Relaxed structures: P4/nmm BiOI(001) on P-4m2 AlInAs2(100) [zincblende (110)]

3 cells of BiOI(001) on 2 of AlInAs2(100), with [100] along [010]; the film is strained by +3.6% and −1.6% in the plane and +0.9% along its normal. The learned potential PET-MAD placed the film on the substrate, for up to three pairs of terminations. DFT then relaxed up to 6 Å on each side of the interface, with the rest of the substrate held and the rest of the film rigid, and the same atoms of each slab alone.

The interface (12 Al, 24 As, 12 Bi, 12 I, 12 In and 12 O atoms), relaxed in r2SCAN+rVV10:
84
Lattice="4.1398 0 0 0 11.7964 0 0 0 56" pbc="T T F"
As 4.136 1.471 7.272
As 4.136 7.369 7.272
Al 2.066 2.555 8.015
Al 2.066 8.454 8.015
In 0.002 0.035 9.504
In 0.002 5.933 9.504
As 2.07 4.321 9.683
As 2.07 10.22 9.683
As 0 1.577 11.669
Al 2.07 2.933 11.725
As 0 7.475 11.669
Al 2.07 8.831 11.725
In 0 0 13.768
As 2.07 4.297 13.768
In 0 5.898 13.768
As 2.07 10.195 13.768
As 0 1.601 15.838
Al 2.07 2.949 15.838
As 0 7.499 15.838
Al 2.07 8.847 15.838
In 0 0 17.907
As 2.07 4.297 17.907
In 0 5.898 17.907
As 2.07 10.195 17.907
As 0 1.601 19.977
Al 2.07 2.949 19.977
As 0 7.499 19.977
Al 2.07 8.847 19.977
In 0 0 22.047
As 2.07 4.297 22.047
In 0 5.898 22.047
As 2.07 10.195 22.047
As 0 1.601 24.117
Al 2.07 2.949 24.117
As 0 7.499 24.117
Al 2.07 8.847 24.117
As 2.067 4.307 26.173
In 4.137 5.918 26.192
As 2.067 10.165 26.194
In 4.137 11.77 26.165
As 4.135 1.611 28.222
Al 2.065 2.958 28.251
As 4.135 7.519 28.305
Al 2.065 8.892 28.335
In 4.133 5.452 29.865
In 4.132 11.486 29.946
As 2.063 4.037 30.439
As 2.063 10.062 30.489
I 4.125 1.151 33.254
I 4.125 8.979 33.448
I 4.125 5.14 33.463
Bi 2.05 3.13 35.212
Bi 2.048 7.08 35.225
Bi 2.049 10.995 35.201
O 2.052 1.167 36.426
O 4.122 3.112 36.355
O 4.123 7.063 36.418
O 4.122 11.012 36.361
O 2.052 5.066 36.45
O 2.052 9.053 36.453
Bi 4.121 1.164 37.613
Bi 4.121 5.096 37.613
Bi 4.121 9.028 37.613
I 2.052 3.131 39.447
I 2.052 7.063 39.447
I 2.052 10.995 39.447
I 4.123 1.165 42.684
I 4.123 5.097 42.684
I 4.123 9.029 42.684
Bi 2.051 3.13 44.517
Bi 2.051 7.062 44.517
Bi 2.051 10.994 44.517
O 2.053 1.163 45.748
O 4.122 3.131 45.695
O 2.053 5.095 45.748
O 4.122 7.063 45.695
O 2.053 9.027 45.748
O 4.122 10.995 45.695
Bi 4.118 1.162 46.923
Bi 4.118 5.094 46.923
Bi 4.118 9.026 46.923
I 2.054 3.131 48.766
I 2.054 7.064 48.766
I 2.054 10.996 48.766

The strained slab of P4/nmm BiOI(001) alone (12 Bi, 12 I and 12 O atoms), relaxed in r2SCAN+rVV10:
36
Lattice="4.1398 0 0 0 11.7964 0 0 0 28.8" pbc="T T F"
I 4.123 1.166 6.699
I 4.125 5.098 6.702
I 4.124 9.031 6.699
Bi 2.042 3.128 8.542
Bi 2.041 7.061 8.543
Bi 2.046 10.992 8.541
O 4.121 3.129 9.717
O 4.12 7.061 9.717
O 4.121 10.994 9.715
O 2.049 1.163 9.772
O 2.05 5.097 9.771
O 2.049 9.029 9.772
Bi 4.119 1.164 10.949
Bi 4.119 5.096 10.949
Bi 4.119 9.028 10.949
I 2.05 3.131 12.783
I 2.05 7.063 12.783
I 2.05 10.995 12.783
I 4.12 1.165 16.019
I 4.12 5.097 16.019
I 4.12 9.029 16.019
Bi 2.048 3.13 17.852
Bi 2.048 7.062 17.852
Bi 2.048 10.994 17.852
O 4.119 3.131 19.03
O 4.119 7.063 19.03
O 4.119 10.996 19.03
O 2.05 1.163 19.084
O 2.05 5.096 19.084
O 2.05 9.028 19.084
Bi 4.115 1.162 20.258
Bi 4.115 5.094 20.258
Bi 4.115 9.026 20.258
I 2.052 3.132 22.101
I 2.052 7.064 22.101
I 2.052 10.996 22.101

The interface (12 Al, 24 As, 12 Bi, 12 I, 12 In and 12 O atoms), relaxed in r2SCAN+rVV10:
84
Lattice="4.1398 0 0 0 11.7964 0 0 0 56" pbc="T T F"
As 2.068 4.077 7.362
As 2.068 9.975 7.362
In 4.138 5.458 8.017
In 4.138 11.357 8.017
Al 2.072 2.947 9.544
Al 2.072 8.846 9.544
As 0.001 1.599 9.608
As 0.001 7.498 9.608
As 2.074 4.267 11.666
In 0.004 5.884 11.704
As 2.074 10.165 11.666
In 0.004 11.782 11.704
As 0 1.601 13.75
Al 2.07 2.949 13.75
As 0 7.499 13.75
Al 2.07 8.847 13.75
In 0 0 15.819
As 2.07 4.297 15.819
In 0 5.898 15.819
As 2.07 10.195 15.819
As 0 1.601 17.889
Al 2.07 2.949 17.889
As 0 7.499 17.889
Al 2.07 8.847 17.889
In 0 0 19.959
As 2.07 4.297 19.959
In 0 5.898 19.959
As 2.07 10.195 19.959
As 0 1.601 22.029
Al 2.07 2.949 22.029
As 0 7.499 22.029
Al 2.07 8.847 22.029
In 0 0 24.099
As 2.07 4.297 24.099
In 0 5.898 24.099
As 2.07 10.195 24.099
Al 2.067 2.955 26.144
Al 2.067 8.813 26.128
As 4.137 1.594 26.18
As 4.137 7.454 26.21
As 2.064 4.33 28.212
As 2.064 10.22 28.152
In 4.134 0.014 28.29
In 4.134 5.94 28.393
Al 2.062 2.496 29.807
Al 2.063 8.519 29.877
As 4.132 1.396 30.529
As 4.133 7.42 30.592
I 2.053 9.952 33.281
I 2.054 5.95 33.42
I 2.053 2.113 33.494
Bi 4.118 0.111 35.208
Bi 4.116 4.061 35.217
Bi 4.118 7.978 35.191
O 2.05 7.99 36.349
O 2.051 0.091 36.363
O 2.051 4.051 36.416
O 4.121 6.04 36.445
O 4.121 9.936 36.425
O 4.121 2.051 36.454
Bi 2.05 2.078 37.608
Bi 2.05 6.01 37.608
Bi 2.05 9.942 37.608
I 4.121 0.113 39.442
I 4.121 4.045 39.442
I 4.121 7.977 39.442
I 2.052 2.079 42.678
I 2.052 6.011 42.678
I 2.052 9.943 42.678
Bi 4.119 0.112 44.511
Bi 4.119 4.044 44.511
Bi 4.119 7.976 44.511
O 2.051 0.113 45.69
O 4.121 2.077 45.743
O 2.051 4.045 45.69
O 4.121 6.01 45.743
O 2.051 7.977 45.69
O 4.121 9.942 45.743
Bi 2.047 2.076 46.917
Bi 2.047 6.008 46.917
Bi 2.047 9.94 46.917
I 4.123 0.114 48.76
I 4.123 4.046 48.76
I 4.123 7.978 48.76
